Relaxed structures from a DFT study of an adlayer of NO on Rh(111)

They can include metastable forms and reference structures, such as a clean host or a free molecule. Learned potentials proposed many of the starting structures, and made any amorphous part.

A slab (N8O8Rh64), relaxed in rev-vdW-DF2 with the first 32 atoms held:
80
Lattice="10.7803 0 0 -5.3901 9.336 0 0 0 22.5" pbc="T T F"
Rh 0 1.556 6
Rh 2.695 1.556 6
Rh 5.39 1.556 6
Rh 8.085 1.556 6
Rh -1.347 3.89 6
Rh 1.347 3.89 6
Rh 4.043 3.89 6
Rh 6.738 3.89 6
Rh -2.695 6.224 6
Rh 0 6.224 6
Rh 2.695 6.224 6
Rh 5.39 6.224 6
Rh -4.043 8.558 6
Rh -1.348 8.558 6
Rh 1.348 8.558 6
Rh 4.043 8.558 6
Rh 1.347 0.778 8.2
Rh 4.043 0.778 8.2
Rh 6.738 0.778 8.2
Rh 9.433 0.778 8.2
Rh 0 3.112 8.2
Rh 2.695 3.112 8.2
Rh 5.39 3.112 8.2
Rh 8.085 3.112 8.2
Rh -1.347 5.446 8.2
Rh 1.347 5.446 8.2
Rh 4.043 5.446 8.2
Rh 6.738 5.446 8.2
Rh -2.695 7.78 8.2
Rh 0 7.78 8.2
Rh 2.695 7.78 8.2
Rh 5.39 7.78 8.2
Rh 5.388 0.002 10.358
Rh 8.089 0.001 10.355
Rh 10.779 0 10.394
Rh -1.347 2.338 10.36
Rh 1.342 2.334 10.366
Rh 4.039 2.328 10.376
Rh 6.743 2.329 10.368
Rh -2.698 4.672 10.387
Rh -0.003 4.664 10.367
Rh 2.697 4.676 10.361
Rh 5.396 4.669 10.354
Rh -4.041 7.006 10.368
Rh -1.341 7.003 10.386
Rh 1.336 7.008 10.39
Rh 4.043 7.001 10.368
Rh -2.688 9.33 10.373
Rh 2.626 1.563 12.6
Rh 8.147 1.579 12.584
Rh 6.678 3.846 12.584
Rh 1.437 3.916 12.587
Rh 4.059 3.866 12.61
Rh 5.414 6.229 12.593
Rh 3.976 8.516 12.566
Rh -1.283 8.589 12.584
Rh 0.002 1.564 12.691
Rh 5.383 1.559 12.699
Rh -1.379 3.884 12.692
Rh -2.699 6.234 12.671
Rh -0.029 6.158 12.718
Rh 2.684 6.234 12.707
Rh -4.041 8.567 12.681
Rh 1.347 8.597 12.69
N 1.397 0.814 14.022
N 9.364 2.289 14.01
N 5.386 3.188 13.992
N 1.428 5.295 14.02
N 6.637 6.984 13.99
N 2.765 7.909 14.023
N -0.069 9.312 14.016
N -1.454 5.432 14.052
O 1.461 0.848 15.217
O 9.289 2.246 15.205
O 5.398 3.266 15.189
O 1.423 5.237 15.216
O -1.464 5.441 15.248
O 6.572 6.942 15.185
O 2.823 7.946 15.217
O -0.134 9.27 15.212

A slab (N8O8Rh64), relaxed in rev-vdW-DF2 with the first 32 atoms held:
80
Lattice="10.7803 0 0 -5.3901 9.336 0 0 0 22.5" pbc="T T F"
Rh 0 1.556 6
Rh 2.695 1.556 6
Rh 5.39 1.556 6
Rh 8.085 1.556 6
Rh -1.347 3.89 6
Rh 1.347 3.89 6
Rh 4.043 3.89 6
Rh 6.738 3.89 6
Rh -2.695 6.224 6
Rh 0 6.224 6
Rh 2.695 6.224 6
Rh 5.39 6.224 6
Rh -4.043 8.558 6
Rh -1.348 8.558 6
Rh 1.348 8.558 6
Rh 4.043 8.558 6
Rh 1.347 0.778 8.2
Rh 4.043 0.778 8.2
Rh 6.738 0.778 8.2
Rh 9.433 0.778 8.2
Rh 0 3.112 8.2
Rh 2.695 3.112 8.2
Rh 5.39 3.112 8.2
Rh 8.085 3.112 8.2
Rh -1.347 5.446 8.2
Rh 1.347 5.446 8.2
Rh 4.043 5.446 8.2
Rh 6.738 5.446 8.2
Rh -2.695 7.78 8.2
Rh 0 7.78 8.2
Rh 2.695 7.78 8.2
Rh 5.39 7.78 8.2
Rh 2.696 4.672 10.345
Rh 5.399 0.001 10.379
Rh 8.083 0.018 10.371
Rh 10.771 0.001 10.376
Rh -1.348 2.34 10.364
Rh 1.354 2.333 10.392
Rh 4.036 2.335 10.393
Rh 6.736 2.342 10.363
Rh -2.692 4.671 10.411
Rh 0.002 4.665 10.357
Rh 5.395 4.664 10.354
Rh -4.04 7.006 10.358
Rh -1.354 7.005 10.352
Rh 1.339 6.999 10.371
Rh 4.049 7 10.373
Rh -2.696 9.329 10.38
Rh -1.3 3.876 12.591
Rh 1.369 3.941 12.587
Rh 4.015 3.944 12.584
Rh 6.691 3.878 12.587
Rh -0.067 6.209 12.581
Rh 5.44 6.201 12.588
Rh 1.397 8.514 12.594
Rh 3.988 8.516 12.596
Rh 2.693 1.501 12.723
Rh 5.375 1.549 12.663
Rh 0.008 1.552 12.664
Rh 8.08 1.577 12.717
Rh -2.702 6.234 12.727
Rh 2.691 6.227 12.7
Rh -4.111 8.548 12.678
Rh -1.284 8.547 12.678
N 1.259 0.737 14.044
N 4.125 0.733 14.044
N -1.274 2.427 13.991
N 6.651 2.432 13.988
N 2.692 4.609 13.97
N -1.227 6.957 14.014
N 6.598 6.958 14.014
N 2.689 7.844 14
O 1.238 0.733 15.239
O 4.139 0.727 15.239
O -1.258 2.493 15.186
O 6.636 2.502 15.183
O 2.689 4.526 15.167
O -1.164 6.939 15.21
O 6.534 6.94 15.209
O 2.687 7.916 15.198

A slab (N10O10Rh64), relaxed in rev-vdW-DF2 with the first 32 atoms held:
84
Lattice="10.7803 0 0 -5.3901 9.336 0 0 0 22.5" pbc="T T F"
Rh 0 1.556 6
Rh 2.695 1.556 6
Rh 5.39 1.556 6
Rh 8.085 1.556 6
Rh -1.347 3.89 6
Rh 1.347 3.89 6
Rh 4.043 3.89 6
Rh 6.738 3.89 6
Rh -2.695 6.224 6
Rh 0 6.224 6
Rh 2.695 6.224 6
Rh 5.39 6.224 6
Rh -4.043 8.558 6
Rh -1.348 8.558 6
Rh 1.348 8.558 6
Rh 4.043 8.558 6
Rh 1.347 0.778 8.2
Rh 4.043 0.778 8.2
Rh 6.738 0.778 8.2
Rh 9.433 0.778 8.2
Rh 0 3.112 8.2
Rh 2.695 3.112 8.2
Rh 5.39 3.112 8.2
Rh 8.085 3.112 8.2
Rh -1.347 5.446 8.2
Rh 1.347 5.446 8.2
Rh 4.043 5.446 8.2
Rh 6.738 5.446 8.2
Rh -2.695 7.78 8.2
Rh 0 7.78 8.2
Rh 2.695 7.78 8.2
Rh 5.39 7.78 8.2
Rh -5.389 9.334 10.343
Rh 8.079 0.002 10.357
Rh -1.342 2.341 10.395
Rh 1.347 2.331 10.381
Rh 4.042 2.333 10.377
Rh 6.733 2.335 10.374
Rh -2.688 4.688 10.371
Rh -0.001 4.675 10.358
Rh 2.691 4.662 10.387
Rh 5.397 4.663 10.388
Rh -4.043 7.002 10.37
Rh -1.344 6.997 10.358
Rh 1.342 6.993 10.387
Rh 4.043 7.002 10.383
Rh -2.69 9.331 10.374
Rh 0 9.332 10.37
Rh -1.34 8.513 12.547
Rh 1.275 3.884 12.56
Rh 6.804 3.891 12.571
Rh 4.033 8.616 12.552
Rh 0.033 1.51 12.734
Rh 2.701 1.563 12.668
Rh 5.359 1.55 12.674
Rh -1.352 3.89 12.695
Rh 4.043 3.89 12.67
Rh 2.725 6.237 12.669
Rh 5.371 6.215 12.658
Rh -2.735 6.266 12.713
Rh -4.045 8.557 12.678
Rh 1.351 8.566 12.667
Rh 8.089 1.576 12.777
Rh 0.009 6.207 12.769
N 9.458 0.598 14.035
N 4.03 2.366 14.023
N 0.08 4.445 14.042
N 4.038 5.412 14.033
N 6.598 7.02 14.037
N 1.531 7.084 14.05
N -1.379 7.174 14.01
N 1.485 0.743 14.055
N 6.528 0.695 14.063
N 7.997 3.322 14.05
O 9.458 0.51 15.229
O 1.504 0.736 15.249
O 4.026 2.363 15.218
O 7.947 3.366 15.245
O 0.134 4.4 15.236
O 4.041 5.421 15.227
O 6.578 7.022 15.232
O 1.548 7.092 15.243
O -1.386 7.257 15.204
O 6.508 0.682 15.255

A slab (N10O10Rh64), relaxed in rev-vdW-DF2 with the first 32 atoms held:
84
Lattice="10.7803 0 0 -5.3901 9.336 0 0 0 22.5" pbc="T T F"
Rh 0 1.556 6
Rh 2.695 1.556 6
Rh 5.39 1.556 6
Rh 8.085 1.556 6
Rh -1.347 3.89 6
Rh 1.347 3.89 6
Rh 4.043 3.89 6
Rh 6.738 3.89 6
Rh -2.695 6.224 6
Rh 0 6.224 6
Rh 2.695 6.224 6
Rh 5.39 6.224 6
Rh -4.043 8.558 6
Rh -1.348 8.558 6
Rh 1.348 8.558 6
Rh 4.043 8.558 6
Rh 1.347 0.778 8.2
Rh 4.043 0.778 8.2
Rh 6.738 0.778 8.2
Rh 9.433 0.778 8.2
Rh 0 3.112 8.2
Rh 2.695 3.112 8.2
Rh 5.39 3.112 8.2
Rh 8.085 3.112 8.2
Rh -1.347 5.446 8.2
Rh 1.347 5.446 8.2
Rh 4.043 5.446 8.2
Rh 6.738 5.446 8.2
Rh -2.695 7.78 8.2
Rh 0 7.78 8.2
Rh 2.695 7.78 8.2
Rh 5.39 7.78 8.2
Rh -5.385 9.331 10.347
Rh -1.343 2.338 10.376
Rh 1.344 2.329 10.37
Rh 4.039 2.331 10.368
Rh 6.726 2.323 10.377
Rh -2.69 4.688 10.374
Rh -0.002 4.672 10.353
Rh 2.69 4.663 10.382
Rh 5.4 4.664 10.384
Rh -4.04 7.007 10.367
Rh -1.34 6.997 10.373
Rh 1.341 6.995 10.378
Rh 4.046 7.004 10.378
Rh -2.673 9.327 10.398
Rh 0 9.331 10.359
Rh 2.679 9.335 10.361
Rh 1.272 3.876 12.548
Rh 6.803 3.855 12.569
Rh 2.732 6.238 12.65
Rh 4.01 8.624 12.551
Rh 0.03 1.499 12.735
Rh 2.678 1.576 12.669
Rh 5.357 1.58 12.662
Rh 8.123 1.586 12.702
Rh -1.355 3.888 12.701
Rh 4.041 3.912 12.651
Rh 5.382 6.223 12.655
Rh -2.732 6.262 12.688
Rh -1.293 8.535 12.693
Rh -4.037 8.56 12.681
Rh 1.364 8.569 12.655
Rh 0.016 6.18 12.755
N 5.46 0.089 14.009
N 9.353 0.614 14.027
N 3.967 2.449 14.016
N 7.981 3.215 14.035
N 0.081 4.4 14.04
N 4.057 5.439 14.021
N -1.4 7.002 14.041
N 6.598 7.038 14.032
N 1.55 7.051 14.037
N 1.443 0.763 14.056
O 5.472 0.104 15.204
O 9.331 0.538 15.222
O 3.961 2.46 15.21
O 7.924 3.236 15.23
O 0.145 4.369 15.233
O 4.054 5.443 15.215
O -1.415 6.993 15.238
O 6.581 7.042 15.226
O 1.578 7.053 15.229
O 1.451 0.768 15.252

A slab (N10O10Rh64), relaxed in rev-vdW-DF2 with the first 32 atoms held:
84
Lattice="10.7803 0 0 -5.3901 9.336 0 0 0 22.5" pbc="T T F"
Rh 0 1.556 6
Rh 2.695 1.556 6
Rh 5.39 1.556 6
Rh 8.085 1.556 6
Rh -1.347 3.89 6
Rh 1.347 3.89 6
Rh 4.043 3.89 6
Rh 6.738 3.89 6
Rh -2.695 6.224 6
Rh 0 6.224 6
Rh 2.695 6.224 6
Rh 5.39 6.224 6
Rh -4.043 8.558 6
Rh -1.348 8.558 6
Rh 1.348 8.558 6
Rh 4.043 8.558 6
Rh 1.347 0.778 8.2
Rh 4.043 0.778 8.2
Rh 6.738 0.778 8.2
Rh 9.433 0.778 8.2
Rh 0 3.112 8.2
Rh 2.695 3.112 8.2
Rh 5.39 3.112 8.2
Rh 8.085 3.112 8.2
Rh -1.347 5.446 8.2
Rh 1.347 5.446 8.2
Rh 4.043 5.446 8.2
Rh 6.738 5.446 8.2
Rh -2.695 7.78 8.2
Rh 0 7.78 8.2
Rh 2.695 7.78 8.2
Rh 5.39 7.78 8.2
Rh 8.083 0.004 10.342
Rh 6.741 2.328 10.345
Rh 5.395 0.006 10.362
Rh -1.34 2.339 10.351
Rh 1.344 2.337 10.375
Rh 4.043 2.325 10.396
Rh 0.003 4.659 10.375
Rh 2.699 4.673 10.371
Rh 5.39 4.665 10.365
Rh 8.08 4.667 10.387
Rh -4.04 7.002 10.373
Rh -1.343 7.005 10.386
Rh 1.339 7.007 10.399
Rh 4.043 7.002 10.367
Rh -2.685 9.334 10.384
Rh 5.389 9.33 10.384
Rh 8.148 1.588 12.553
Rh 6.709 3.831 12.555
Rh -1.285 8.589 12.569
Rh 3.972 8.566 12.552
Rh -0.023 1.543 12.683
Rh 5.416 1.538 12.716
Rh 2.63 1.553 12.687
Rh -1.369 3.877 12.69
Rh 1.409 3.924 12.712
Rh -2.694 6.232 12.657
Rh -0.034 6.168 12.682
Rh 5.416 6.237 12.658
Rh -4.037 8.557 12.662
Rh 1.344 8.592 12.699
Rh 4.074 3.876 12.751
Rh 2.697 6.266 12.767
N 1.216 0.677 14.047
N 9.338 2.279 14.013
N -4.03 7.014 14.011
N -0.103 9.271 14.028
N 2.703 3.036 14.053
N 5.771 2.989 14.065
N -1.508 5.387 14.05
N 1.278 5.478 14.057
N 4.191 5.519 14.063
N 2.769 8.127 14.055
O 1.205 0.669 15.241
O 9.254 2.227 15.206
O 2.713 3.016 15.249
O -1.526 5.388 15.244
O -4.03 7.013 15.206
O 2.826 8.167 15.245
O -0.17 9.225 15.223
O 5.829 3.029 15.254
O 1.258 5.491 15.254
O 4.218 5.526 15.257

A slab (N10O10Rh64), relaxed in rev-vdW-DF2 with the first 32 atoms held:
84
Lattice="10.7803 0 0 -5.3901 9.336 0 0 0 22.5" pbc="T T F"
Rh 0 1.556 6
Rh 2.695 1.556 6
Rh 5.39 1.556 6
Rh 8.085 1.556 6
Rh -1.347 3.89 6
Rh 1.347 3.89 6
Rh 4.043 3.89 6
Rh 6.738 3.89 6
Rh -2.695 6.224 6
Rh 0 6.224 6
Rh 2.695 6.224 6
Rh 5.39 6.224 6
Rh -4.043 8.558 6
Rh -1.348 8.558 6
Rh 1.348 8.558 6
Rh 4.043 8.558 6
Rh 1.347 0.778 8.2
Rh 4.043 0.778 8.2
Rh 6.738 0.778 8.2
Rh 9.433 0.778 8.2
Rh 0 3.112 8.2
Rh 2.695 3.112 8.2
Rh 5.39 3.112 8.2
Rh 8.085 3.112 8.2
Rh -1.347 5.446 8.2
Rh 1.347 5.446 8.2
Rh 4.043 5.446 8.2
Rh 6.738 5.446 8.2
Rh -2.695 7.78 8.2
Rh 0 7.78 8.2
Rh 2.695 7.78 8.2
Rh 5.39 7.78 8.2
Rh 0.005 0 10.335
Rh 6.735 7.004 10.349
Rh 2.699 0.008 10.381
Rh 8.082 0.004 10.358
Rh -1.34 2.342 10.397
Rh 1.348 2.333 10.369
Rh 4.038 2.334 10.375
Rh 6.734 2.335 10.373
Rh -2.69 4.692 10.364
Rh -0.003 4.671 10.374
Rh 2.682 4.653 10.406
Rh 5.399 4.662 10.385
Rh -1.341 7 10.363
Rh 1.346 6.989 10.385
Rh 4.04 6.996 10.38
Rh 0.001 9.329 10.371
Rh 6.807 3.891 12.57
Rh -4.047 8.519 12.555
Rh -1.37 8.541 12.555
Rh 4.066 8.612 12.551
Rh 0.025 1.494 12.676
Rh 2.717 1.544 12.689
Rh 5.391 1.534 12.661
Rh 1.287 3.836 12.696
Rh -1.375 3.923 12.685
Rh 4.078 3.89 12.674
Rh 0.02 6.228 12.742
Rh 2.731 6.222 12.675
Rh 5.374 6.214 12.672
Rh -2.729 6.267 12.739
Rh 1.366 8.559 12.662
Rh 8.102 1.572 12.798
N 9.574 0.576 14.043
N 1.337 2.198 14.033
N 4.147 2.353 14.022
N -0.04 4.614 14.048
N 4.066 5.408 14.041
N 1.565 7.099 14.049
N 6.589 7.135 14.012
N -1.393 7.205 14.014
N 6.607 0.699 14.055
N 7.998 3.317 14.053
O 9.605 0.483 15.234
O 6.577 0.681 15.248
O 1.335 2.188 15.228
O 4.157 2.354 15.217
O 7.947 3.375 15.247
O -0.044 4.613 15.244
O 4.073 5.412 15.236
O 1.573 7.104 15.241
O 6.559 7.216 15.205
O -1.378 7.272 15.208

A slab (N12O12Rh64), relaxed in rev-vdW-DF2 with the first 32 atoms held:
88
Lattice="10.7803 0 0 -5.3901 9.336 0 0 0 22.5" pbc="T T F"
Rh 0 1.556 6
Rh 2.695 1.556 6
Rh 5.39 1.556 6
Rh 8.085 1.556 6
Rh -1.347 3.89 6
Rh 1.347 3.89 6
Rh 4.043 3.89 6
Rh 6.738 3.89 6
Rh -2.695 6.224 6
Rh 0 6.224 6
Rh 2.695 6.224 6
Rh 5.39 6.224 6
Rh -4.043 8.558 6
Rh -1.348 8.558 6
Rh 1.348 8.558 6
Rh 4.043 8.558 6
Rh 1.347 0.778 8.2
Rh 4.043 0.778 8.2
Rh 6.738 0.778 8.2
Rh 9.433 0.778 8.2
Rh 0 3.112 8.2
Rh 2.695 3.112 8.2
Rh 5.39 3.112 8.2
Rh 8.085 3.112 8.2
Rh -1.347 5.446 8.2
Rh 1.347 5.446 8.2
Rh 4.043 5.446 8.2
Rh 6.738 5.446 8.2
Rh -2.695 7.78 8.2
Rh 0 7.78 8.2
Rh 2.695 7.78 8.2
Rh 5.39 7.78 8.2
Rh -2.692 4.665 10.338
Rh -4.043 7.002 10.335
Rh -1.344 7.001 10.338
Rh 0.003 0.001 10.377
Rh 2.698 0.012 10.374
Rh -1.343 2.333 10.378
Rh 1.357 2.336 10.388
Rh 4.042 2.334 10.389
Rh 6.74 2.334 10.383
Rh 0.014 4.66 10.374
Rh 2.699 4.659 10.388
Rh 5.382 4.659 10.374
Rh 1.351 6.998 10.378
Rh 4.043 6.999 10.377
Rh 0.001 9.334 10.383
Rh 2.698 9.334 10.398
Rh -2.698 6.226 12.452
Rh 5.443 6.229 12.648
Rh -4.021 8.51 12.648
Rh 2.692 1.525 12.733
Rh -0.01 1.554 12.657
Rh 5.394 1.554 12.653
Rh -1.378 3.939 12.651
Rh 1.317 3.908 12.727
Rh 4.067 3.908 12.733
Rh 6.764 3.941 12.652
Rh -0.058 6.226 12.651
Rh 2.692 6.234 12.657
Rh -1.379 8.509 12.652
Rh 8.082 1.579 12.757
Rh 1.326 8.549 12.757
Rh 4.056 8.55 12.751
N 1.244 2.282 14.046
N 4.136 2.28 14.043
N 8.081 3.309 14.043
N -0.181 4.772 14.038
N 2.689 4.783 14.046
N 5.554 4.768 14.033
N -0.173 7.685 14.043
N 5.564 7.68 14.044
N -2.7 9.144 14.033
N 6.628 0.841 14.063
N 9.536 0.84 14.065
N 2.693 7.66 14.065
O 1.225 2.278 15.239
O 4.152 2.271 15.237
O 8.082 3.34 15.236
O -0.201 4.784 15.231
O 2.683 4.802 15.239
O 5.569 4.78 15.227
O -0.199 7.669 15.236
O 5.594 7.662 15.238
O -2.702 9.125 15.227
O 9.559 0.844 15.259
O 6.608 0.853 15.257
O 2.7 7.638 15.259

A slab (N12O12Rh64), relaxed in rev-vdW-DF2 with the first 32 atoms held:
88
Lattice="10.7803 0 0 -5.3901 9.336 0 0 0 22.5" pbc="T T F"
Rh 0 1.556 6
Rh 2.695 1.556 6
Rh 5.39 1.556 6
Rh 8.085 1.556 6
Rh -1.347 3.89 6
Rh 1.347 3.89 6
Rh 4.043 3.89 6
Rh 6.738 3.89 6
Rh -2.695 6.224 6
Rh 0 6.224 6
Rh 2.695 6.224 6
Rh 5.39 6.224 6
Rh -4.043 8.558 6
Rh -1.348 8.558 6
Rh 1.348 8.558 6
Rh 4.043 8.558 6
Rh 1.347 0.778 8.2
Rh 4.043 0.778 8.2
Rh 6.738 0.778 8.2
Rh 9.433 0.778 8.2
Rh 0 3.112 8.2
Rh 2.695 3.112 8.2
Rh 5.39 3.112 8.2
Rh 8.085 3.112 8.2
Rh -1.347 5.446 8.2
Rh 1.347 5.446 8.2
Rh 4.043 5.446 8.2
Rh 6.738 5.446 8.2
Rh -2.695 7.78 8.2
Rh 0 7.78 8.2
Rh 2.695 7.78 8.2
Rh 5.39 7.78 8.2
Rh -1.348 2.334 10.355
Rh 1.35 2.341 10.383
Rh 4.042 2.334 10.355
Rh 6.74 2.341 10.383
Rh 0.013 4.661 10.385
Rh 2.69 4.662 10.383
Rh 5.402 4.661 10.385
Rh 8.08 4.662 10.383
Rh -4.043 7.003 10.355
Rh -1.345 7.008 10.383
Rh 1.347 7.003 10.355
Rh 4.045 7.009 10.383
Rh -2.683 9.329 10.385
Rh -0.005 9.33 10.383
Rh 2.707 9.329 10.384
Rh 5.385 9.33 10.383
Rh -0.001 1.558 12.611
Rh 2.696 1.557 12.622
Rh 5.389 1.558 12.61
Rh 8.087 1.557 12.621
Rh -1.347 3.89 12.622
Rh 4.044 3.89 12.622
Rh -2.696 6.226 12.61
Rh 0.001 6.225 12.621
Rh 2.694 6.226 12.61
Rh 5.392 6.225 12.622
Rh -4.041 8.558 12.622
Rh 1.349 8.558 12.622
Rh 1.347 3.892 12.781
Rh 6.738 3.891 12.781
Rh -1.348 8.559 12.78
Rh 4.043 8.559 12.78
N 1.351 0.778 13.968
N 6.741 0.778 13.968
N -1.35 2.337 13.968
N 4.04 2.337 13.968
N -1.344 5.446 13.968
N 4.046 5.445 13.968
N -4.045 7.005 13.968
N 1.345 7.005 13.968
N 1.352 3.89 14.552
N 6.742 3.888 14.552
N -1.343 8.557 14.552
N 4.049 8.558 14.552
O 1.348 0.78 15.175
O 6.738 0.78 15.175
O -1.349 2.336 15.175
O 4.042 2.336 15.175
O -1.347 5.448 15.175
O 4.043 5.447 15.175
O -4.043 7.004 15.175
O 1.347 7.004 15.175
O 1.361 3.89 15.703
O 6.749 3.885 15.703
O -1.337 8.552 15.703
O 4.058 8.557 15.703

A slab (N12O12Rh64), relaxed in rev-vdW-DF2 with the first 32 atoms held:
88
Lattice="10.7803 0 0 -5.3901 9.336 0 0 0 22.5" pbc="T T F"
Rh 0 1.556 6
Rh 2.695 1.556 6
Rh 5.39 1.556 6
Rh 8.085 1.556 6
Rh -1.347 3.89 6
Rh 1.347 3.89 6
Rh 4.043 3.89 6
Rh 6.738 3.89 6
Rh -2.695 6.224 6
Rh 0 6.224 6
Rh 2.695 6.224 6
Rh 5.39 6.224 6
Rh -4.043 8.558 6
Rh -1.348 8.558 6
Rh 1.348 8.558 6
Rh 4.043 8.558 6
Rh 1.347 0.778 8.2
Rh 4.043 0.778 8.2
Rh 6.738 0.778 8.2
Rh 9.433 0.778 8.2
Rh 0 3.112 8.2
Rh 2.695 3.112 8.2
Rh 5.39 3.112 8.2
Rh 8.085 3.112 8.2
Rh -1.347 5.446 8.2
Rh 1.347 5.446 8.2
Rh 4.043 5.446 8.2
Rh 6.738 5.446 8.2
Rh -2.695 7.78 8.2
Rh 0 7.78 8.2
Rh 2.695 7.78 8.2
Rh 5.39 7.78 8.2
Rh -1.342 6.992 10.338
Rh 0.004 9.331 10.348
Rh 2.698 0.001 10.352
Rh -1.341 2.334 10.387
Rh 1.35 2.347 10.396
Rh 4.047 2.34 10.376
Rh 6.737 2.333 10.385
Rh -2.69 4.686 10.388
Rh 0 4.673 10.373
Rh 2.702 4.666 10.387
Rh 5.39 4.668 10.387
Rh 1.353 6.987 10.383
Rh 4.046 6.991 10.386
Rh 6.731 6.996 10.365
Rh 2.694 9.332 10.373
Rh 5.39 9.333 10.353
Rh -1.337 8.51 12.514
Rh 2.693 1.522 12.649
Rh 5.372 1.492 12.649
Rh -1.369 3.871 12.649
Rh 1.327 8.556 12.645
Rh 0.025 1.504 12.695
Rh 4.05 3.829 12.723
Rh 1.307 3.891 12.679
Rh 6.761 3.903 12.651
Rh -0.029 6.204 12.73
Rh 2.699 6.228 12.735
Rh 5.401 6.226 12.719
Rh -2.703 6.287 12.682
Rh -4.014 8.572 12.657
Rh 4.04 8.571 12.652
Rh 8.081 1.556 12.753
N 6.601 0.689 14.038
N 9.477 0.721 14.047
N 1.445 0.757 14.036
N 4.045 2.077 14.036
N 8.063 3.243 14.042
N -0.096 4.485 14.05
N 2.646 4.558 14.043
N 5.487 4.573 14.038
N -4.009 7.098 14.034
N 1.322 7.108 14.039
N 4.044 7.134 14.043
N -1.376 7.205 14.002
O 1.47 0.747 15.231
O 6.576 0.674 15.232
O 9.485 0.707 15.242
O 4.047 2.064 15.228
O 8.062 3.266 15.236
O -0.124 4.484 15.242
O 2.641 4.545 15.237
O 5.5 4.564 15.232
O -4.014 7.101 15.228
O 1.321 7.12 15.233
O 4.04 7.147 15.236
O -1.372 7.272 15.195

A slab (N13O13Rh64), relaxed in rev-vdW-DF2 with the first 32 atoms held:
90
Lattice="10.7803 0 0 -5.3901 9.336 0 0 0 22.5" pbc="T T F"
Rh 0 1.556 6
Rh 2.695 1.556 6
Rh 5.39 1.556 6
Rh 8.085 1.556 6
Rh -1.347 3.89 6
Rh 1.347 3.89 6
Rh 4.043 3.89 6
Rh 6.738 3.89 6
Rh -2.695 6.224 6
Rh 0 6.224 6
Rh 2.695 6.224 6
Rh 5.39 6.224 6
Rh -4.043 8.558 6
Rh -1.348 8.558 6
Rh 1.348 8.558 6
Rh 4.043 8.558 6
Rh 1.347 0.778 8.2
Rh 4.043 0.778 8.2
Rh 6.738 0.778 8.2
Rh 9.433 0.778 8.2
Rh 0 3.112 8.2
Rh 2.695 3.112 8.2
Rh 5.39 3.112 8.2
Rh 8.085 3.112 8.2
Rh -1.347 5.446 8.2
Rh 1.347 5.446 8.2
Rh 4.043 5.446 8.2
Rh 6.738 5.446 8.2
Rh -2.695 7.78 8.2
Rh 0 7.78 8.2
Rh 2.695 7.78 8.2
Rh 5.39 7.78 8.2
Rh 2.697 0.007 10.365
Rh -1.343 2.334 10.372
Rh 1.357 2.335 10.384
Rh 4.041 2.335 10.384
Rh 6.74 2.334 10.376
Rh -2.693 4.671 10.361
Rh 0.012 4.661 10.364
Rh 2.699 4.659 10.384
Rh 5.385 4.662 10.365
Rh -4.025 6.992 10.377
Rh -1.35 6.998 10.362
Rh 1.349 6.997 10.372
Rh 4.048 6.998 10.373
Rh -5.384 9.333 10.373
Rh 0 9.334 10.376
Rh 2.698 9.334 10.39
Rh -1.364 3.912 12.614
Rh 6.744 3.914 12.607
Rh -0.027 6.227 12.614
Rh 5.407 6.228 12.626
Rh -4.038 8.541 12.626
Rh -1.366 8.54 12.609
Rh 2.688 1.534 12.719
Rh -0.013 1.556 12.653
Rh 5.39 1.556 12.653
Rh 8.078 1.574 12.744
Rh 1.318 3.907 12.714
Rh 4.058 3.906 12.719
Rh 2.689 6.235 12.653
Rh 1.328 8.555 12.743
Rh 4.047 8.555 12.736
Rh -2.702 6.227 12.78
N 1.24 2.285 14.039
N 4.132 2.283 14.038
N 8.078 3.276 13.999
N 5.521 4.75 14.001
N -0.157 4.758 13.998
N 2.684 4.785 14.039
N -0.145 7.704 13.999
N 5.518 7.706 14.01
N -2.701 9.182 14.001
N 6.625 0.843 14.059
N 9.53 0.843 14.057
N 2.687 7.663 14.057
N -2.705 6.23 14.569
O 1.224 2.284 15.233
O 4.142 2.277 15.231
O 8.078 3.314 15.197
O -0.184 4.774 15.196
O 2.677 4.8 15.233
O 5.536 4.755 15.199
O -0.177 7.685 15.198
O 5.537 7.694 15.209
O -2.698 9.169 15.2
O 9.551 0.847 15.25
O 6.608 0.853 15.252
O 2.694 7.642 15.25
O -2.833 6.317 15.707
